Relaxed structures from a DFT study of Pt on Cu's site at the 1/2⟨110⟩ 60° dislocation in Cu (Fm-3m)

They can include metastable forms and reference structures, such as a clean host or a free molecule. Learned potentials proposed many of the starting structures, and made any amorphous part.

The defect in the dipole's cell (Cu629Pt), relaxed in PBEsol with the first 423 atoms held:
630
Lattice="38.3183 0 -0.6299 1.134 24.7042 0.6525 0 0 7.559" pbc="T T T"
Cu 37.302 9.267 -0.253
Cu 34.447 11.239 -0.177
Cu 31.819 0.883 -0.057
Cu 25.798 4.902 -0.086
Cu 21.376 4.965 -0.121
Cu 16.905 5.121 -0.135
Cu 22.924 6.986 -0.073
Cu 27.272 6.958 -0.053
Cu 31.613 7.018 -0.056
Cu 18.603 7.118 -0.092
Cu 35.933 7.139 -0.117
Cu 33.022 9.123 -0.106
Cu 30.176 11.139 -0.064
Cu 36.321 1.027 0.007
Cu 33.232 2.956 -0.027
Cu 37.722 3.107 0.033
Cu 30.205 4.933 -0.049
Cu 34.618 5.036 -0.019
Cu 24.434 9.028 -0.037
Cu 28.729 9.04 -0.048
Cu 20.152 9.137 -0.045
Cu 1.882 7.311 0.271
Cu 34.638 21.572 0.59
Cu 36.044 23.65 0.636
Cu 2.519 1.179 0.718
Cu 0.779 5.183 0.729
Cu 37.773 19.651 0.664
Cu 39.147 21.733 0.676
Cu 3.948 3.23 0.837
Cu 36.519 17.538 0.844
Cu 7.054 1.239 0.867
Cu 38.01 13.446 0.908
Cu 11.574 1.232 0.953
Cu 8.514 3.272 1.002
Cu 5.376 5.264 1.049
Cu 36.582 11.314 0.997
Cu 35.155 15.408 1.004
Cu 13.071 3.241 1.051
Cu 19.151 5.034 1.129
Cu 14.624 5.216 1.125
Cu 9.965 5.306 1.124
Cu 38.073 7.225 1.056
Cu 35.164 9.186 1.094
Cu 33.741 13.292 1.095
Cu 34.068 0.947 1.237
Cu 31.001 2.902 1.207
Cu 23.59 4.921 1.154
Cu 28.002 4.907 1.194
Cu 32.408 4.977 1.225
Cu 20.756 7.04 1.176
Cu 25.098 6.959 1.198
Cu 29.444 6.98 1.209
Cu 33.777 7.071 1.185
Cu 16.478 7.215 1.163
Cu 8.213 7.37 1.197
Cu 12.332 7.409 1.169
Cu 26.582 9.021 1.222
Cu 22.288 9.067 1.22
Cu 30.876 9.075 1.191
Cu 18.027 9.23 1.212
Cu 13.807 9.441 1.219
Cu 9.595 9.493 1.25
Cu 32.311 11.181 1.15
Cu 35.471 3.026 1.258
Cu 36.843 5.107 1.274
Cu 5.38 9.435 1.33
Cu 6.79 11.538 1.327
Cu 15.279 11.455 1.26
Cu 11.032 11.574 1.276
Cu 8.23 13.638 1.325
Cu 12.496 13.624 1.302
Cu 9.696 15.72 1.333
Cu 13.987 15.659 1.337
Cu 6.839 17.767 1.347
Cu 3.883 19.775 1.335
Cu 2.234 23.81 1.326
Cu 4.005 7.338 1.35
Cu 2.533 11.462 1.442
Cu 3.964 13.57 1.393
Cu 1.111 15.571 1.445
Cu 5.401 15.675 1.358
Cu 2.503 17.683 1.365
Cu 11.186 17.778 1.36
Cu 8.288 19.837 1.367
Cu 12.703 19.811 1.406
Cu 5.296 21.849 1.355
Cu 9.753 21.882 1.421
Cu 6.732 23.905 1.412
Cu 1.119 9.351 1.524
Cu 14.21 21.822 1.469
Cu 11.227 23.913 1.505
Cu 0.26 1.11 1.93
Cu 35.528 19.575 1.856
Cu 36.899 21.653 1.904
Cu 33.785 23.576 1.852
Cu 38.3 23.733 1.927
Cu 1.669 3.186 1.986
Cu 38.663 17.619 2.031
Cu 4.785 1.219 2.052
Cu 9.318 1.248 2.18
Cu 13.827 1.177 2.232
Cu 6.231 3.251 2.2
Cu 3.078 5.236 2.17
Cu 38.716 11.397 2.162
Cu 37.29 15.494 2.156
Cu 34.39 17.446 2.242
Cu 15.343 3.156 2.32
Cu 10.794 3.279 2.294
Cu 37.302 9.267 2.267
Cu 34.447 11.239 2.343
Cu 35.876 13.363 2.262
Cu 25.798 4.902 2.434
Cu 21.376 4.965 2.399
Cu 16.905 5.121 2.384
Cu 7.662 5.286 2.365
Cu 12.299 5.29 2.387
Cu 22.924 6.986 2.447
Cu 18.603 7.118 2.427
Cu 35.933 7.139 2.403
Cu 14.389 7.326 2.424
Cu 10.282 7.41 2.438
Cu 33.022 9.123 2.414
Cu 31.819 0.883 2.463
Cu 36.321 1.027 2.526
Cu 33.232 2.956 2.492
Cu 30.205 4.933 2.47
Cu 34.618 5.036 2.501
Cu 27.272 6.958 2.466
Cu 31.613 7.018 2.463
Cu 6.117 7.343 2.503
Cu 24.434 9.028 2.483
Cu 28.729 9.04 2.472
Cu 20.152 9.137 2.475
Cu 15.915 9.339 2.473
Cu 7.49 9.461 2.54
Cu 11.7 9.499 2.49
Cu 30.176 11.139 2.456
Cu 17.398 11.351 2.517
Cu 13.156 11.537 2.525
Cu 37.722 3.107 2.552
Cu 4.665 11.505 2.634
Cu 8.911 11.566 2.556
Cu 6.098 13.609 2.611
Cu 10.362 13.648 2.569
Cu 14.627 13.561 2.56
Cu 7.548 15.706 2.6
Cu 11.843 15.705 2.593
Cu 4.669 17.732 2.61
Cu 13.359 17.744 2.632
Cu 9.011 17.784 2.611
Cu 1.675 19.72 2.579
Cu 6.086 19.815 2.609
Cu 10.493 19.836 2.647
Cu 3.066 21.799 2.589
Cu 7.524 21.876 2.647
Cu 4.482 23.87 2.623
Cu 3.256 9.406 2.669
Cu 1.828 13.517 2.715
Cu 3.254 15.63 2.651
Cu 11.98 21.866 2.709
Cu 8.982 23.918 2.724
Cu 1.882 7.311 2.79
Cu 13.468 23.881 2.791
Cu 34.638 21.572 3.11
Cu 2.519 1.179 3.238
Cu 0.779 5.183 3.249
Cu 37.773 19.651 3.183
Cu 39.147 21.733 3.195
Cu 36.044 23.65 3.156
Cu 7.054 1.239 3.387
Cu 3.948 3.23 3.357
Cu 38.01 13.446 3.427
Cu 36.519 17.538 3.364
Cu 11.574 1.232 3.472
Cu 8.514 3.272 3.521
Cu 36.582 11.314 3.517
Cu 35.155 15.408 3.524
Cu 13.071 3.241 3.571
Cu 19.151 5.034 3.649
Cu 14.624 5.216 3.644
Cu 5.376 5.264 3.569
Cu 9.965 5.306 3.644
Cu 38.073 7.225 3.576
Cu 35.164 9.186 3.614
Cu 33.741 13.292 3.615
Cu 31.001 2.902 3.727
Cu 23.59 4.921 3.674
Cu 28.002 4.907 3.713
Cu 32.408 4.977 3.744
Cu 20.756 7.04 3.696
Cu 25.098 6.959 3.718
Cu 29.444 6.98 3.729
Cu 33.777 7.071 3.705
Cu 16.478 7.215 3.683
Cu 8.213 7.37 3.717
Cu 12.332 7.409 3.689
Cu 26.582 9.021 3.741
Cu 22.288 9.067 3.739
Cu 30.876 9.075 3.711
Cu 18.027 9.23 3.732
Cu 13.807 9.441 3.739
Cu 32.311 11.181 3.669
Cu 34.068 0.947 3.757
Cu 35.471 3.026 3.777
Cu 36.843 5.107 3.793
Cu 5.38 9.435 3.849
Cu 9.595 9.493 3.769
Cu 6.79 11.538 3.847
Cu 15.279 11.455 3.779
Cu 11.032 11.574 3.796
Cu 8.23 13.638 3.844
Cu 12.496 13.624 3.822
Cu 2.234 23.81 3.846
Cu 4.005 7.338 3.87
Cu 3.964 13.57 3.913
Cu 5.401 15.675 3.878
Cu 9.696 15.72 3.853
Cu 13.987 15.659 3.857
Cu 2.503 17.683 3.885
Cu 6.839 17.767 3.866
Cu 11.186 17.778 3.88
Cu 3.883 19.775 3.854
Cu 8.288 19.837 3.887
Cu 12.703 19.811 3.925
Cu 5.296 21.849 3.875
Cu 9.753 21.882 3.941
Cu 6.732 23.905 3.932
Cu 1.119 9.351 4.043
Cu 2.533 11.462 3.961
Cu 1.111 15.571 3.965
Cu 14.21 21.822 3.989
Cu 11.227 23.913 4.024
Cu 0.26 1.11 4.449
Cu 35.528 19.575 4.376
Cu 36.899 21.653 4.424
Cu 33.785 23.576 4.372
Cu 38.3 23.733 4.447
Cu 1.669 3.186 4.505
Cu 38.663 17.619 4.55
Cu 4.785 1.219 4.571
Cu 9.318 1.248 4.7
Cu 6.231 3.251 4.719
Cu 3.078 5.236 4.69
Cu 38.716 11.397 4.681
Cu 37.29 15.494 4.676
Cu 13.827 1.177 4.751
Cu 15.343 3.156 4.84
Cu 10.794 3.279 4.814
Cu 37.302 9.267 4.786
Cu 35.876 13.363 4.781
Cu 34.39 17.446 4.762
Cu 21.376 4.965 4.919
Cu 16.905 5.121 4.904
Cu 7.662 5.286 4.885
Cu 12.299 5.29 4.907
Cu 18.603 7.118 4.947
Cu 35.933 7.139 4.922
Cu 14.389 7.326 4.943
Cu 33.022 9.123 4.934
Cu 34.447 11.239 4.862
Cu 31.819 0.883 4.982
Cu 36.321 1.027 5.046
Cu 33.232 2.956 5.012
Cu 25.798 4.902 4.953
Cu 30.205 4.933 4.99
Cu 34.618 5.036 5.02
Cu 22.924 6.986 4.966
Cu 27.272 6.958 4.986
Cu 31.613 7.018 4.983
Cu 6.117 7.343 5.022
Cu 10.282 7.41 4.958
Cu 24.434 9.028 5.003
Cu 28.729 9.04 4.992
Cu 20.152 9.137 4.994
Cu 15.915 9.339 4.992
Cu 11.7 9.499 5.01
Cu 30.176 11.139 4.975
Cu 17.398 11.351 5.037
Cu 13.156 11.537 5.045
Cu 37.722 3.107 5.072
Cu 7.49 9.461 5.06
Cu 8.911 11.566 5.076
Cu 6.098 13.609 5.131
Cu 10.362 13.648 5.089
Cu 14.627 13.561 5.08
Cu 7.548 15.706 5.12
Cu 11.843 15.705 5.113
Cu 4.669 17.732 5.129
Cu 9.011 17.784 5.13
Cu 1.675 19.72 5.099
Cu 6.086 19.815 5.129
Cu 3.066 21.799 5.109
Cu 4.482 23.87 5.142
Cu 3.256 9.406 5.188
Cu 4.665 11.505 5.153
Cu 1.828 13.517 5.234
Cu 3.254 15.63 5.17
Cu 13.359 17.744 5.151
Cu 10.493 19.836 5.167
Cu 7.524 21.876 5.167
Cu 11.98 21.866 5.229
Cu 8.982 23.918 5.244
Cu 1.882 7.311 5.31
Cu 13.468 23.881 5.311
Cu 34.638 21.571 5.63
Cu 37.773 19.651 5.703
Cu 39.147 21.733 5.715
Cu 36.044 23.65 5.675
Cu 2.519 1.179 5.758
Cu 0.779 5.183 5.768
Cu 7.054 1.239 5.907
Cu 3.948 3.23 5.877
Cu 38.01 13.446 5.947
Cu 36.519 17.538 5.883
Cu 11.574 1.232 5.992
Cu 8.514 3.272 6.041
Cu 36.582 11.314 6.036
Cu 35.155 15.408 6.043
Cu 13.071 3.241 6.09
Cu 5.376 5.264 6.088
Cu 38.073 7.225 6.096
Cu 35.164 9.186 6.133
Cu 33.741 13.292 6.134
Cu 31.001 2.902 6.247
Cu 23.59 4.921 6.194
Cu 28.002 4.907 6.233
Cu 19.151 5.034 6.168
Cu 14.624 5.216 6.164
Cu 9.965 5.306 6.164
Cu 20.756 7.04 6.215
Cu 25.098 6.959 6.237
Cu 29.444 6.98 6.249
Cu 33.777 7.071 6.224
Cu 16.478 7.215 6.202
Cu 8.213 7.37 6.236
Cu 12.332 7.409 6.209
Cu 30.876 9.075 6.231
Cu 32.311 11.181 6.189
Cu 34.068 0.947 6.277
Cu 35.471 3.026 6.297
Cu 32.408 4.977 6.264
Cu 36.843 5.107 6.313
Cu 26.582 9.021 6.261
Cu 22.288 9.067 6.259
Cu 18.027 9.23 6.251
Cu 13.807 9.441 6.258
Cu 9.595 9.493 6.289
Cu 15.279 11.455 6.299
Cu 11.032 11.574 6.316
Cu 12.496 13.624 6.342
Cu 4.005 7.338 6.389
Cu 5.38 9.435 6.369
Cu 6.79 11.538 6.367
Cu 3.964 13.57 6.433
Cu 8.23 13.638 6.364
Cu 5.401 15.675 6.397
Cu 9.696 15.72 6.373
Cu 13.987 15.659 6.377
Cu 2.503 17.683 6.404
Cu 6.839 17.767 6.386
Cu 11.186 17.778 6.4
Cu 3.883 19.775 6.374
Cu 8.288 19.837 6.406
Cu 12.703 19.811 6.445
Cu 5.296 21.849 6.395
Cu 2.234 23.81 6.365
Cu 2.533 11.462 6.481
Cu 1.111 15.571 6.484
Cu 14.21 21.822 6.509
Cu 9.753 21.882 6.461
Cu 6.732 23.905 6.452
Cu 11.227 23.913 6.544
Cu 1.119 9.351 6.563
Cu 35.528 19.575 6.895
Cu 36.899 21.653 6.944
Cu 33.785 23.576 6.892
Cu 0.26 1.11 6.969
Cu 1.669 3.186 7.025
Cu 38.3 23.733 6.966
Cu 4.785 1.219 7.091
Cu 38.663 17.619 7.07
Cu 9.318 1.248 7.22
Cu 6.231 3.251 7.239
Cu 3.078 5.236 7.209
Cu 38.716 11.397 7.201
Cu 37.29 15.494 7.196
Cu 13.827 1.177 7.271
Cu 10.794 3.279 7.334
Cu 35.876 13.363 7.301
Cu 34.39 17.446 7.281
Cu 15.343 3.156 7.359
Cu 7.662 5.286 7.405
Cu 12.299 5.29 7.426
Cu 6.117 7.343 7.542
Cu 14.389 7.326 7.463
Cu 10.282 7.41 7.478
Cu 15.915 9.339 7.512
Cu 11.7 9.499 7.53
Cu 7.49 9.461 7.58
Cu 17.398 11.351 7.556
Cu 13.156 11.537 7.565
Cu 8.911 11.566 7.595
Cu 10.362 13.648 7.61
Cu 14.627 13.561 7.599
Cu 7.548 15.706 7.64
Cu 11.843 15.705 7.633
Cu 4.669 17.732 7.649
Cu 1.675 19.72 7.619
Cu 6.086 19.815 7.648
Cu 3.066 21.799 7.628
Cu 3.256 9.406 7.708
Cu 4.665 11.505 7.673
Cu 6.098 13.609 7.651
Cu 3.254 15.63 7.69
Cu 13.359 17.744 7.671
Cu 9.011 17.784 7.651
Cu 10.493 19.836 7.686
Cu 7.524 21.876 7.688
Cu 11.98 21.866 7.75
Cu 4.482 23.87 7.662
Cu 1.828 13.517 7.754
Cu 8.982 23.918 7.763
Cu 13.468 23.881 7.83
Cu 18.336 0.996 -0.265
Cu 27.323 0.828 -0.154
Cu 22.831 0.853 -0.23
Cu 19.851 2.972 -0.184
Cu 24.317 2.87 -0.146
Cu 28.773 2.87 -0.083
Cu 31.609 13.243 -0.092
Cu 25.914 11.085 -0.016
Cu 21.643 11.158 -0.005
Cu 23.114 13.178 0.028
Cu 27.362 13.178 -0.006
Cu 28.78 15.287 0.006
Cu 30.156 17.399 0.034
Cu 24.574 15.208 0.061
Cu 25.974 17.339 0.112
Cu 21.888 17.402 0.13
Pt 24.025 19.421 0.161
Cu 28.664 19.462 0.201
Cu 25.544 21.493 0.271
Cu 22.469 23.557 0.327
Cu 33.242 19.515 0.438
Cu 30.085 21.497 0.381
Cu 26.994 23.503 0.39
Cu 31.525 23.53 0.526
Cu 20.586 0.911 1.01
Cu 16.081 1.091 0.985
Cu 25.074 0.826 1.062
Cu 22.088 2.906 1.091
Cu 26.545 2.858 1.144
Cu 17.603 3.06 1.066
Cu 29.571 0.844 1.158
Cu 28.045 11.107 1.226
Cu 29.482 13.21 1.219
Cu 30.893 15.311 1.21
Cu 32.267 17.403 1.167
Cu 23.778 11.101 1.253
Cu 19.517 11.246 1.255
Cu 25.244 13.149 1.276
Cu 20.989 13.259 1.294
Cu 16.752 13.47 1.3
Cu 22.457 15.263 1.335
Cu 26.675 15.254 1.299
Cu 18.244 15.488 1.343
Cu 28.054 17.379 1.348
Cu 23.933 17.244 1.406
Cu 19.795 17.504 1.391
Cu 15.525 17.683 1.383
Cu 26.38 19.444 1.438
Cu 21.647 19.514 1.437
Cu 17.138 19.688 1.429
Cu 30.941 19.483 1.534
Cu 23.221 21.504 1.519
Cu 18.69 21.664 1.49
Cu 15.71 23.817 1.549
Cu 27.806 21.481 1.572
Cu 24.729 23.506 1.612
Cu 20.213 23.636 1.571
Cu 29.257 23.51 1.71
Cu 32.363 21.518 1.752
Cu 22.831 0.849 2.291
Cu 18.336 0.997 2.254
Cu 19.85 2.974 2.335
Cu 27.317 0.822 2.366
Cu 24.317 2.868 2.374
Cu 28.772 2.868 2.437
Cu 31.609 13.244 2.428
Cu 33.02 15.344 2.382
Cu 25.914 11.086 2.504
Cu 21.643 11.158 2.515
Cu 23.115 13.177 2.549
Cu 27.362 13.179 2.513
Cu 28.78 15.287 2.525
Cu 18.871 13.366 2.558
Cu 24.576 15.204 2.586
Cu 20.354 15.379 2.601
Cu 16.122 15.583 2.602
Cu 25.986 17.334 2.635
Cu 30.155 17.4 2.553
Cu 17.673 17.602 2.649
Cu 21.874 17.392 2.652
Cu 24.003 19.42 2.719
Cu 28.65 19.461 2.719
Cu 19.386 19.601 2.69
Cu 14.916 19.76 2.681
Cu 16.444 21.752 2.742
Cu 25.507 21.455 2.792
Cu 20.948 21.572 2.757
Cu 22.471 23.549 2.845
Cu 17.959 23.73 2.82
Cu 30.08 21.495 2.902
Cu 26.983 23.49 2.909
Cu 33.241 19.515 2.958
Cu 31.522 23.529 3.046
Cu 20.585 0.912 3.527
Cu 16.082 1.091 3.504
Cu 25.071 0.821 3.581
Cu 22.087 2.907 3.61
Cu 17.603 3.059 3.586
Cu 29.568 0.841 3.678
Cu 26.544 2.856 3.664
Cu 28.045 11.108 3.746
Cu 29.482 13.209 3.739
Cu 30.893 15.311 3.73
Cu 32.267 17.403 3.686
Cu 23.778 11.099 3.772
Cu 19.517 11.248 3.775
Cu 25.244 13.148 3.797
Cu 20.99 13.263 3.814
Cu 16.753 13.471 3.82
Cu 26.677 15.249 3.819
Cu 22.461 15.273 3.853
Cu 18.244 15.488 3.864
Cu 23.932 17.287 3.9
Cu 28.057 17.379 3.869
Cu 19.793 17.505 3.912
Cu 15.524 17.683 3.902
Cu 21.662 19.508 3.948
Cu 17.142 19.687 3.948
Cu 26.353 19.434 3.953
Cu 23.224 21.483 4.025
Cu 18.688 21.665 4.01
Cu 30.935 19.481 4.052
Cu 27.79 21.47 4.09
Cu 24.723 23.495 4.131
Cu 20.211 23.638 4.09
Cu 15.711 23.817 4.068
Cu 29.249 23.503 4.229
Cu 32.364 21.517 4.271
Cu 22.83 0.852 4.808
Cu 18.336 0.997 4.775
Cu 27.317 0.821 4.885
Cu 24.317 2.869 4.893
Cu 19.851 2.973 4.855
Cu 31.608 13.243 4.948
Cu 33.019 15.344 4.901
Cu 28.772 2.868 4.957
Cu 25.914 11.085 5.024
Cu 21.643 11.159 5.034
Cu 27.362 13.179 5.034
Cu 28.78 15.286 5.045
Cu 23.115 13.18 5.066
Cu 18.872 13.366 5.078
Cu 24.575 15.21 5.099
Cu 20.354 15.379 5.121
Cu 16.122 15.584 5.122
Cu 25.987 17.331 5.147
Cu 30.155 17.399 5.073
Cu 21.875 17.393 5.168
Cu 17.674 17.602 5.169
Cu 24.007 19.415 5.166
Cu 28.654 19.46 5.241
Cu 19.387 19.602 5.213
Cu 14.916 19.76 5.199
Cu 25.505 21.451 5.307
Cu 20.946 21.575 5.272
Cu 16.445 21.752 5.262
Cu 17.959 23.73 5.34
Cu 30.082 21.494 5.419
Cu 26.98 23.488 5.43
Cu 22.467 23.558 5.361
Cu 33.241 19.514 5.476
Cu 31.523 23.529 5.565
Cu 20.586 0.913 6.049
Cu 16.081 1.091 6.024
Cu 25.074 0.827 6.1
Cu 22.088 2.907 6.13
Cu 17.603 3.06 6.105
Cu 29.571 0.843 6.197
Cu 26.545 2.858 6.183
Cu 30.893 15.311 6.25
Cu 32.267 17.402 6.205
Cu 23.778 11.102 6.291
Cu 28.045 11.107 6.265
Cu 19.517 11.247 6.295
Cu 25.243 13.15 6.316
Cu 29.482 13.21 6.259
Cu 20.989 13.26 6.334
Cu 16.752 13.47 6.339
Cu 26.675 15.253 6.341
Cu 22.458 15.266 6.372
Cu 18.244 15.488 6.384
Cu 23.934 17.252 6.397
Cu 28.055 17.378 6.391
Cu 19.796 17.505 6.432
Cu 15.525 17.683 6.422
Cu 26.388 19.439 6.466
Cu 21.649 19.516 6.463
Cu 17.138 19.688 6.468
Cu 23.212 21.521 6.527
Cu 18.691 21.665 6.53
Cu 30.943 19.482 6.572
Cu 27.808 21.478 6.608
Cu 24.727 23.509 6.647
Cu 20.213 23.637 6.61
Cu 15.711 23.817 6.588
Cu 29.257 23.509 6.748
Cu 32.364 21.517 6.79
Cu 33.019 15.344 7.421
Cu 18.872 13.368 7.598
Cu 20.358 15.384 7.641
Cu 16.122 15.583 7.641
Cu 17.674 17.602 7.689
Cu 19.382 19.602 7.731
Cu 14.914 19.76 7.719
Cu 20.946 21.576 7.795
Cu 16.445 21.753 7.782
Cu 17.959 23.73 7.86
